Relaxed structures from a DFT study of interstitial O in a stack of orthorhombic Hf0.5Zr0.5O2 between TiN(111) electrodes with 5.6 more O per nm²

They can include metastable forms and reference structures, such as a clean host or a free molecule. Learned potentials proposed many of the starting structures, and made any amorphous part.

A periodic cell (Hf36N60O163Ti80Zr36), relaxed in r2SCAN:
375
Lattice="15.1531 0 0 0 10.5307 0 -0.4786 1.3889 25.1728" pbc="T T T"
Ti 4.758 2.427 0.029
Ti 10.713 2.436 0.04
Ti 1.754 2.474 0.03
Ti 7.724 2.467 0.033
Ti 9.218 5.043 0.05
Ti 3.353 5.07 0.024
Ti 12.24 5.146 0.046
Ti 7.81 7.694 -0.002
Ti 1.64 7.758 0.017
Ti 10.792 7.753 0.042
Ti 3.191 10.313 0.041
Ti 12.266 10.452 0.003
Ti 4.691 7.785 0.063
Ti 9.224 10.341 0.059
N 13.778 6.037 1.049
N 1.695 0.737 1.136
N 4.717 0.701 1.141
N 13.8 0.81 1.085
N 0.216 3.4 1.088
N 3.241 3.364 1.141
N 6.227 3.403 1.112
N 12.272 3.407 1.058
N 1.721 5.988 1.075
N 7.713 5.981 1.095
N 10.764 5.966 1.128
N 3.194 8.599 1.136
N 6.229 8.62 1.076
N 0.15 8.684 1.089
N 12.278 8.692 1.133
N 7.732 0.723 1.153
N 10.738 0.724 1.154
N 9.224 3.318 1.185
N 9.26 8.597 1.153
N 4.725 6.01 1.261
Ti 3.201 1.606 2.308
Ti 6.231 1.583 2.336
Ti 9.234 1.601 2.341
Ti 0.156 1.652 2.29
Ti 12.296 1.654 2.285
Ti 10.741 4.239 2.315
Ti 1.683 4.269 2.298
Ti 7.718 4.255 2.322
Ti 13.826 4.272 2.259
Ti 0.123 6.894 2.276
Ti 3.188 6.886 2.309
Ti 6.251 6.867 2.315
Ti 9.27 6.881 2.332
Ti 12.297 6.9 2.308
Ti 1.684 9.52 2.301
Ti 4.718 9.523 2.34
Ti 7.726 9.494 2.317
Ti 10.772 9.525 2.312
Ti 13.799 9.563 2.29
Ti 4.727 4.221 2.354
N 1.679 2.515 3.536
N 13.803 2.528 3.522
N 12.289 5.146 3.527
N 0.159 5.151 3.528
N 1.665 7.771 3.533
N 13.8 7.791 3.528
N 0.161 10.424 3.533
N 12.286 10.426 3.539
N 4.715 2.482 3.575
N 7.729 2.482 3.584
N 10.764 2.502 3.557
N 3.195 5.132 3.559
N 6.223 5.11 3.582
N 9.239 5.116 3.574
N 7.737 7.741 3.575
N 4.714 7.756 3.576
N 10.772 7.765 3.557
N 3.194 10.394 3.561
N 6.223 10.367 3.582
N 9.236 10.378 3.576
Ti 4.708 0.744 4.812
Ti 7.717 0.713 4.832
Ti 1.661 0.768 4.777
Ti 10.768 0.753 4.805
Ti 13.798 0.765 4.778
Ti 6.235 3.338 4.843
Ti 0.153 3.393 4.778
Ti 3.188 3.38 4.809
Ti 9.246 3.376 4.817
Ti 12.295 3.406 4.772
Ti 1.657 6.034 4.781
Ti 4.711 6.013 4.807
Ti 7.722 5.981 4.834
Ti 10.762 6.013 4.8
Ti 13.805 6.03 4.782
Ti 3.189 8.647 4.812
Ti 6.232 8.608 4.839
Ti 9.241 8.637 4.807
Ti 0.152 8.655 4.778
Ti 12.291 8.664 4.776
N 0.163 1.646 5.976
N 6.208 1.576 6.043
N 9.259 1.608 5.991
N 3.185 1.652 5.955
N 12.286 1.666 5.95
N 4.689 4.241 5.995
N 7.741 4.206 6.05
N 1.662 4.285 5.956
N 10.765 4.288 5.954
N 13.788 4.281 5.979
N 6.207 6.841 6.04
N 0.164 6.91 5.977
N 3.185 6.918 5.958
N 9.265 6.877 5.993
N 12.289 6.922 5.952
N 4.69 9.509 5.99
N 13.79 9.546 5.972
N 1.663 9.551 5.96
N 10.767 9.555 5.951
N 7.744 9.47 6.053
Ti 1.713 2.539 7.05
Ti 10.79 2.56 7.047
Ti 3.157 5.188 7.048
Ti 12.232 5.18 7.046
Ti 10.8 7.829 7.047
Ti 12.245 10.451 7.043
Ti 7.742 2.408 7.12
Ti 4.671 2.504 7.104
Ti 13.79 2.526 7.064
Ti 6.202 5.06 7.112
Ti 9.271 5.149 7.1
Ti 0.162 5.16 7.065
Ti 7.743 7.665 7.12
Ti 1.705 7.799 7.051
Ti 4.676 7.773 7.099
Ti 13.794 7.796 7.064
Ti 6.201 10.322 7.114
Ti 0.162 10.428 7.063
Ti 9.28 10.411 7.096
Ti 3.16 10.456 7.05
O 1.639 0.817 8.344
O 10.765 0.832 8.285
O 3.178 3.464 8.289
O 12.307 3.456 8.336
O 10.762 6.117 8.295
O 3.18 8.728 8.287
O 12.316 8.731 8.312
O 1.64 6.079 8.351
O 4.571 0.609 8.527
O 7.576 0.605 8.514
O 13.964 0.788 8.516
O 6.35 3.218 8.516
O 9.364 3.239 8.532
O -0.023 3.415 8.515
O 4.565 5.878 8.518
O 7.572 5.857 8.502
O 13.977 6.051 8.528
O 6.361 8.499 8.52
O 9.369 8.495 8.523
O -0.031 8.686 8.529
Hf 0.464 1.771 9.782
Hf 13.45 4.411 9.787
Hf 0.458 7.031 9.79
Hf 13.451 9.668 9.777
Hf 5.859 1.556 9.891
Hf 8.04 4.184 9.877
Hf 5.842 6.818 9.888
Hf 8.025 9.455 9.857
Hf 10.611 1.945 10.005
Hf 3.282 4.584 10.012
Hf 10.577 7.194 10.029
Hf 3.293 9.848 10.01
O 1.827 3.182 10.643
O 12.077 5.788 10.62
O 1.828 8.448 10.636
O 12.085 11.079 10.633
O 9.242 5.74 10.726
O 4.593 3.135 10.771
O 4.607 8.411 10.778
O 12.004 8.533 10.828
O 9.296 11.069 10.76
O 1.901 0.639 10.868
O 7.22 2.573 10.93
O 12.008 3.261 10.865
O 6.627 5.174 10.871
O 1.889 5.901 10.875
O 7.238 7.804 10.903
O 6.676 10.463 10.916
O 14.503 3.18 11.126
O 14.494 8.437 11.138
O 14.561 11.074 11.128
O 4.428 0.676 11.249
O 14.551 5.82 11.158
O 4.413 5.945 11.247
O 9.432 8.644 11.201
O 9.477 3.303 11.263
Zr 3.06 2.124 12.084
Zr 10.85 4.703 12.098
Zr 3.06 7.393 12.083
Zr 10.845 10.024 12.068
Zr 13.032 1.92 12.154
Zr 0.879 4.561 12.177
Zr 13.022 7.21 12.169
Zr 0.883 9.829 12.161
O 10.662 6.821 12.259
Zr 8.446 1.705 12.423
Zr 5.45 4.34 12.41
Zr 8.458 7.027 12.418
Zr 5.435 9.633 12.436
O 1.64 3.075 13.435
O 6.868 3.14 13.443
O 11.808 3.211 13.413
O 12.38 5.655 13.395
O 7.063 5.777 13.391
O 2.105 5.862 13.427
O 1.627 8.341 13.415
O 6.893 8.408 13.389
O 11.882 8.553 13.426
O 7.008 11.038 13.429
O 12.275 11.001 13.433
O 2.087 11.123 13.431
O 4.307 2.688 13.677
O 4.318 7.961 13.676
O 9.592 10.566 13.666
O 9.639 5.231 13.762
O 14.18 2.463 13.876
O -0.214 5.07 13.928
O 14.179 7.719 13.873
O -0.259 10.368 13.879
O 9.207 2.595 14.091
O 4.689 5.262 14.068
O 9.197 7.889 14.123
O 4.665 10.539 14.095
Hf 10.896 1.619 14.641
Hf 3.007 4.261 14.65
Hf 10.917 6.888 14.59
Hf 2.987 9.524 14.65
Hf 0.698 1.584 14.699
Hf 5.812 1.66 14.723
Hf 13.232 4.2 14.683
Hf 8.085 4.27 14.719
Hf 0.696 6.844 14.692
Hf 5.833 6.909 14.691
Hf 13.226 9.509 14.697
Hf 8.074 9.556 14.711
O 11.836 2.98 15.92
O 12.167 5.617 15.872
O 7.119 5.665 15.949
O 1.737 8.233 15.909
O 11.828 8.245 15.915
O 6.774 8.304 15.928
O 12.163 10.872 15.943
O 1.724 2.976 15.953
O 6.766 3.034 15.994
O 2.072 5.609 15.953
O 2.053 10.875 15.964
O 7.114 10.942 15.962
O 9.801 1.111 16.391
O 14.813 1.071 16.429
O 4.097 3.741 16.382
O -0.313 6.339 16.444
O 9.809 6.385 16.35
O 4.093 9.006 16.376
O 14.225 8.971 16.43
O 4.749 1.169 16.477
O 14.205 3.706 16.459
O 9.123 3.778 16.478
O 4.775 6.425 16.454
O 9.116 9.071 16.478
Zr 13.171 1.957 17.238
Zr 5.727 4.626 17.249
Zr 10.798 4.642 17.196
Zr 3.097 7.247 17.227
Zr 13.178 7.236 17.21
Zr 8.175 7.255 17.227
Zr 5.719 9.895 17.224
Zr 3.093 1.998 17.279
Zr 8.181 2 17.258
Zr 0.703 4.593 17.253
Zr 0.686 9.876 17.264
Zr 10.787 9.878 17.254
O 12.14 5.909 18.441
O 11.797 3.265 18.481
O 2.055 5.921 18.527
O 7.102 5.938 18.512
O 11.828 8.535 18.497
O 1.756 8.559 18.462
O 6.773 8.567 18.462
O 7.121 11.196 18.515
O 1.728 3.303 18.571
O 6.781 3.319 18.567
O 2.044 11.2 18.566
O 12.16 11.175 18.551
O 14.222 2.576 18.948
O 9.746 5.249 18.921
O 14.226 7.889 18.925
O 4.12 2.634 18.995
O 9.164 2.598 19.007
O -0.359 5.23 18.953
O 4.669 5.24 18.952
O 4.125 7.899 18.961
O 9.177 7.885 18.951
O -0.338 10.495 18.998
O 4.712 10.533 18.955
O 9.774 10.506 18.988
Hf 13.129 4.312 19.715
Hf 0.681 6.958 19.718
Hf 8.101 9.586 19.733
Hf 0.664 1.702 19.829
Hf 5.789 1.73 19.757
Hf 10.813 1.709 19.801
Hf 3.053 4.354 19.84
Hf 8.149 4.365 19.828
Hf 5.754 6.946 19.752
Hf 10.819 6.947 19.776
Hf 3.084 9.604 19.751
Hf 13.154 9.577 19.784
O 12.136 5.65 20.935
O 1.702 8.335 20.945
O 6.771 8.317 20.968
O 11.823 3.023 21.066
O 2.028 5.686 21.136
O 7.071 5.677 21.089
O 11.808 8.297 21.057
O 2.108 10.925 21.148
O 7.1 10.932 21.056
O 1.675 3.038 21.164
O 6.762 3.05 21.151
O 12.166 10.952 21.158
O 14.184 3.695 21.366
O 4.698 6.318 21.42
O -0.366 6.404 21.388
O 9.663 6.355 21.402
O 14.198 9.004 21.421
O 4.747 11.652 21.42
O 4.106 3.675 21.502
O 9.192 3.708 21.477
O 4.141 8.981 21.458
O 9.125 8.989 21.476
O -0.333 11.598 21.51
O 9.73 11.604 21.464
Zr 3.129 1.978 22.218
Zr 3.09 7.32 22.246
Zr 10.772 9.843 22.249
Zr 8.16 1.984 22.261
Zr 13.277 2.073 22.346
Zr 10.813 4.747 22.294
Zr 0.457 4.762 22.348
Zr 8.042 7.318 22.306
Zr 0.696 9.759 22.277
Zr 5.725 9.959 22.337
Zr 5.67 4.694 22.408
Zr 13.269 7.314 22.47
O 11.765 6.311 23.322
O 6.492 8.45 23.484
O 1.957 8.592 23.451
O 14.064 5.511 23.631
O 11.856 8.803 23.727
O -0.297 3.017 23.842
O 11.844 3.172 23.782
O 7.096 5.727 23.812
O 7.228 11.098 23.77
O 5.796 3.071 23.899
O 4.321 5.299 23.887
O 1.475 5.655 23.927
O 14.622 8.313 23.873
O 4.307 10.819 23.874
O 13.313 11.158 23.907
O 8.72 2.847 24.031
O 2.76 2.894 23.996
O 9.742 5.269 23.954
O 4.149 7.659 23.984
O 8.962 8.115 24.006
O 10.248 10.867 24.01
O 1.158 10.979 23.957
Ti 13.399 3.956 25.098
Ti -0.274 6.558 25.138
Ti 5.598 6.58 25.074
Ti 13.267 9.259 25.132
Ti 5.763 11.819 25.147
Ti -0.286 11.883 25.145

A periodic cell (Hf36N60O163Ti80Zr36), relaxed in r2SCAN:
375
Lattice="15.1531 0 0 0 10.5307 0 -0.4786 1.3889 25.1728" pbc="T T T"
Ti 1.725 2.47 0.036
Ti 7.681 2.528 0.034
Ti 10.634 2.522 0.009
Ti 4.658 2.571 0.02
Ti 6.153 5.189 0.008
Ti 12.194 5.221 0.009
Ti 4.649 7.823 0.02
Ti 7.696 7.791 0.034
Ti 10.665 7.795 0.045
Ti 0.157 10.447 0.013
Ti 3.212 10.371 0.035
Ti 6.198 10.439 0.024
Ti 9.104 5.045 0.052
Ti 3.182 5.105 0.068
Ti 9.13 10.315 0.068
N 13.75 0.787 1.014
N 12.223 3.426 1.015
N 13.743 6.063 1.021
N 1.645 0.731 1.111
N 10.688 0.749 1.109
N 4.675 0.782 1.14
N 0.155 3.369 1.096
N 6.172 3.422 1.141
N 1.625 6.043 1.091
N 10.692 5.993 1.1
N 4.663 6.052 1.147
N 3.127 8.635 1.121
N 6.175 8.677 1.141
N 12.241 8.674 1.073
N 7.676 0.771 1.17
N 3.174 3.389 1.181
N 9.179 3.357 1.192
N 7.668 6.036 1.161
N 9.185 8.622 1.198
N 0.108 8.669 1.221
Ti 13.747 4.271 2.238
Ti 3.147 1.645 2.315
Ti 9.194 1.644 2.327
Ti 0.097 1.663 2.297
Ti 6.175 1.659 2.337
Ti 12.254 1.673 2.256
Ti 1.64 4.266 2.303
Ti 4.676 4.28 2.348
Ti 7.676 4.262 2.346
Ti 10.716 4.251 2.294
Ti 0.088 6.878 2.292
Ti 3.163 6.928 2.319
Ti 6.163 6.919 2.329
Ti 9.196 6.907 2.333
Ti 12.246 6.95 2.292
Ti 1.649 9.531 2.297
Ti 4.678 9.543 2.337
Ti 10.696 9.535 2.321
Ti 13.729 9.554 2.274
Ti 7.684 9.519 2.357
N 1.628 2.524 3.543
N 10.73 2.521 3.546
N 13.75 2.533 3.515
N 0.109 5.161 3.521
N 12.247 5.166 3.509
N 1.626 7.788 3.538
N 13.751 7.797 3.529
N 0.111 10.435 3.531
N 12.243 10.439 3.515
N 4.665 2.518 3.58
N 7.69 2.509 3.598
N 6.173 5.147 3.586
N 9.2 5.141 3.57
N 3.147 5.168 3.558
N 4.663 7.785 3.583
N 7.689 7.769 3.596
N 10.726 7.783 3.559
N 3.15 10.424 3.558
N 6.172 10.411 3.584
N 9.196 10.411 3.577
Ti 7.679 0.732 4.845
Ti 1.618 0.782 4.791
Ti 4.669 0.758 4.824
Ti 10.727 0.771 4.785
Ti 13.758 0.77 4.777
Ti 0.109 3.429 4.759
Ti 3.145 3.411 4.804
Ti 6.191 3.379 4.844
Ti 9.206 3.409 4.816
Ti 12.257 3.423 4.76
Ti 1.621 6.05 4.789
Ti 4.665 6.024 4.823
Ti 7.675 6.001 4.844
Ti 10.722 6.028 4.79
Ti 13.756 6.03 4.782
Ti 6.186 8.646 4.842
Ti 0.11 8.691 4.767
Ti 3.149 8.674 4.809
Ti 9.21 8.668 4.82
Ti 12.251 8.684 4.775
N 1.624 4.308 5.943
N 10.734 4.306 5.937
N 1.626 9.572 5.947
N 10.735 9.578 5.941
N 9.224 1.626 5.998
N 0.12 1.661 5.972
N 3.149 1.681 5.972
N 12.248 1.68 5.953
N 7.705 4.237 6.043
N 4.647 4.27 5.993
N 13.747 4.301 5.971
N 0.121 6.92 5.976
N 3.147 6.947 5.974
N 9.225 6.888 5.999
N 12.251 6.939 5.959
N 4.647 9.537 5.995
N 7.703 9.498 6.042
N 13.75 9.568 5.966
N 6.169 1.595 6.056
N 6.169 6.859 6.057
Ti 1.66 2.578 7.048
Ti 10.75 2.591 7.042
Ti 12.189 5.182 7.037
Ti 10.755 7.858 7.046
Ti 12.2 10.451 7.034
Ti 7.705 2.457 7.115
Ti 4.646 2.554 7.104
Ti 13.762 2.559 7.054
Ti 6.167 5.053 7.128
Ti 9.247 5.143 7.103
Ti 0.132 5.154 7.066
Ti 3.114 5.198 7.05
Ti 7.711 7.722 7.118
Ti 1.658 7.842 7.051
Ti 4.649 7.818 7.103
Ti 13.767 7.831 7.055
Ti 6.168 10.321 7.128
Ti 0.128 10.423 7.065
Ti 9.247 10.408 7.102
Ti 3.116 10.464 7.05
O 1.603 0.843 8.32
O 10.74 0.849 8.27
O 3.145 3.481 8.294
O 12.282 3.473 8.335
O 1.604 6.107 8.329
O 10.735 6.131 8.287
O 3.149 8.745 8.294
O 12.291 8.749 8.314
O 4.548 0.618 8.543
O 7.531 0.623 8.534
O 13.952 0.798 8.514
O 6.325 3.236 8.532
O 9.346 3.257 8.525
O -0.032 3.424 8.515
O 4.542 5.887 8.536
O 7.527 5.879 8.522
O 13.965 6.063 8.527
O 6.343 8.516 8.546
O 9.348 8.515 8.52
O -0.038 8.693 8.529
Hf 0.475 1.775 9.783
Hf 13.456 4.414 9.776
Hf 0.468 7.034 9.794
Hf 13.459 9.671 9.769
Hf 5.873 1.549 9.893
Hf 8.04 4.19 9.884
Hf 5.86 6.807 9.889
Hf 8.019 9.456 9.866
Hf 10.618 1.946 9.998
Hf 3.307 4.576 10.025
Hf 10.584 7.191 10.029
Hf 3.32 9.838 10.022
O 12.081 5.787 10.611
O 12.091 11.08 10.614
O 1.844 3.172 10.652
O 9.246 5.742 10.723
O 1.846 8.436 10.651
O 9.309 11.062 10.748
O 4.608 3.129 10.779
O 4.62 8.403 10.786
O 12.018 8.526 10.823
O 1.923 0.63 10.851
O 7.219 2.588 10.942
O 12.022 3.257 10.854
O 6.658 5.19 10.91
O 1.909 5.892 10.865
O 7.216 7.83 10.946
O 6.716 10.49 10.963
O 14.516 3.185 11.121
O 14.567 5.815 11.148
O 14.507 8.441 11.136
O 14.58 11.07 11.119
O 9.438 8.632 11.193
O 4.455 0.661 11.261
O 9.487 3.297 11.253
O 4.437 5.933 11.258
Zr 13.055 1.913 12.135
Zr 3.086 2.111 12.088
Zr 10.862 4.692 12.093
Zr 3.089 7.379 12.094
Zr 10.859 10.014 12.054
Zr 0.904 4.552 12.172
Zr 13.046 7.202 12.155
Zr 0.914 9.819 12.157
O 10.666 6.809 12.263
Zr 8.449 1.685 12.416
Zr 5.479 4.326 12.427
Zr 8.465 7.018 12.426
Zr 5.472 9.61 12.449
O 1.668 3.069 13.435
O 11.837 3.199 13.391
O 12.409 5.64 13.371
O 2.14 5.849 13.428
O 7.099 5.766 13.426
O 1.663 8.338 13.436
O 11.912 8.534 13.414
O 12.308 10.979 13.39
O 2.123 11.11 13.415
O 6.885 3.124 13.469
O 6.913 8.395 13.451
O 7.046 11.023 13.474
O 4.334 2.663 13.692
O 4.354 7.932 13.689
O 9.619 10.538 13.664
O 9.677 5.204 13.777
O 14.211 2.445 13.859
O -0.179 5.067 13.915
O 14.218 7.699 13.86
O -0.225 10.36 13.862
O 9.229 2.576 14.073
O 4.727 5.25 14.085
O 9.222 7.869 14.127
O 4.699 10.521 14.1
Hf 10.923 1.602 14.603
Hf 10.947 6.872 14.571
Hf 0.739 1.568 14.685
Hf 3.048 4.244 14.652
Hf 8.117 4.244 14.737
Hf 13.269 4.187 14.655
Hf 0.74 6.831 14.691
Hf 5.871 6.89 14.735
Hf 3.037 9.501 14.66
Hf 8.114 9.538 14.745
Hf 13.268 9.491 14.67
Hf 5.842 1.636 14.752
O 12.21 5.606 15.847
O 1.777 2.955 15.949
O 11.876 2.966 15.883
O 11.867 8.232 15.896
O 2.099 10.855 15.93
O 12.201 10.86 15.876
O 6.814 2.995 16.025
O 2.124 5.595 15.961
O 7.156 5.631 15.982
O 1.781 8.214 15.951
O 6.819 8.268 16.01
O 7.148 10.902 16.007
O 9.851 6.366 16.348
O -0.284 1.034 16.409
O 9.834 1.079 16.36
O 4.157 3.721 16.387
O 14.264 3.694 16.42
O -0.264 6.31 16.425
O 4.147 8.984 16.401
O 14.27 8.955 16.411
O 4.8 1.122 16.507
O 9.168 3.741 16.478
O 4.815 6.392 16.491
O 9.164 9.033 16.491
Zr 13.223 1.94 17.177
Zr 0.756 4.575 17.249
Zr 10.844 4.613 17.165
Zr 13.237 7.215 17.171
Zr 10.852 9.861 17.203
Zr 3.148 1.976 17.267
Zr 8.221 1.953 17.279
Zr 5.776 4.597 17.291
Zr 3.155 7.226 17.261
Zr 8.248 7.231 17.268
Zr 0.758 9.846 17.254
Zr 5.78 9.857 17.294
O 11.849 3.233 18.436
O 12.213 5.878 18.409
O 12.205 11.138 18.43
O 7.167 5.926 18.544
O 11.883 8.5 18.467
O 2.087 11.181 18.481
O 1.791 3.279 18.574
O 6.835 3.301 18.608
O 2.121 5.902 18.557
O 1.811 8.539 18.55
O 6.848 8.564 18.611
O 7.153 11.189 18.567
O 14.273 2.558 18.884
O -0.287 5.216 18.929
O 9.81 5.224 18.891
O 14.304 7.836 18.892
O 9.807 10.487 18.937
O 4.186 2.607 19.003
O 9.217 2.575 19.004
O 4.751 5.226 19.011
O 4.213 7.863 18.99
O 9.246 7.857 18.991
O -0.28 10.473 18.968
O 4.747 10.499 18.999
Hf 10.894 1.657 19.718
Hf 13.198 4.292 19.656
Hf 10.928 6.939 19.733
Hf 13.227 9.528 19.729
Hf 0.741 1.694 19.753
Hf 5.832 1.697 19.814
Hf 8.238 4.327 19.822
Hf 0.752 6.944 19.753
Hf 5.861 6.954 19.8
Hf 3.16 9.551 19.808
Hf 3.138 4.3 19.865
Hf 8.238 9.568 19.863
O 12.22 5.624 20.914
O 12.231 10.932 20.937
O 11.861 3.013 21.004
O 2.096 10.915 20.975
O 7.142 5.606 21.107
O 1.742 8.257 21.144
O 11.886 8.265 21.053
O 7.148 10.889 21.125
O 1.712 2.993 21.174
O 6.808 2.991 21.217
O 2.118 5.635 21.175
O 6.857 8.25 21.21
O 14.246 3.685 21.285
O 9.758 6.285 21.309
O -0.295 6.299 21.367
O 4.78 6.323 21.445
O 14.241 8.945 21.382
O -0.323 11.592 21.437
O 4.734 11.559 21.443
O 9.83 11.568 21.411
O 4.163 3.662 21.537
O 9.249 3.657 21.487
O 4.159 8.913 21.537
O 9.301 8.944 21.535
Zr 0.655 9.921 22.224
Zr 3.073 1.838 22.298
Zr 8.271 1.93 22.258
Zr 13.253 2.069 22.258
Zr 0.513 4.643 22.333
Zr 10.898 4.693 22.289
Zr 3.164 7.165 22.29
Zr 8.278 7.166 22.28
Zr 11 9.935 22.316
Zr 5.703 4.665 22.395
Zr 13.327 7.188 22.379
Zr 5.709 9.962 22.433
O 11.827 6.233 23.312
O 1.865 11.143 23.508
O 12.445 11.212 23.452
O 14.079 5.331 23.599
O 11.785 3.333 23.719
O -0.397 2.85 23.808
O 7.052 5.777 23.819
O 14.674 7.944 23.802
O 11.779 8.669 23.84
O 7.163 10.999 23.829
O 5.71 3.189 23.939
O 9.659 5.365 23.859
O 1.419 5.647 23.943
O 4.217 5.701 23.884
O 5.697 8.438 23.935
O 4.385 10.918 23.914
O 8.63 2.859 24.034
O 2.753 3.027 23.996
O 2.69 8.245 23.969
O 8.66 8.158 24.034
O -0.374 10.305 23.96
O 9.997 10.82 23.986
Ti 13.331 3.976 25.049
Ti -0.316 6.461 25.11
Ti 13.389 9.247 25.057
Ti 1.07 9.185 25.154
Ti 11.678 11.775 25.162
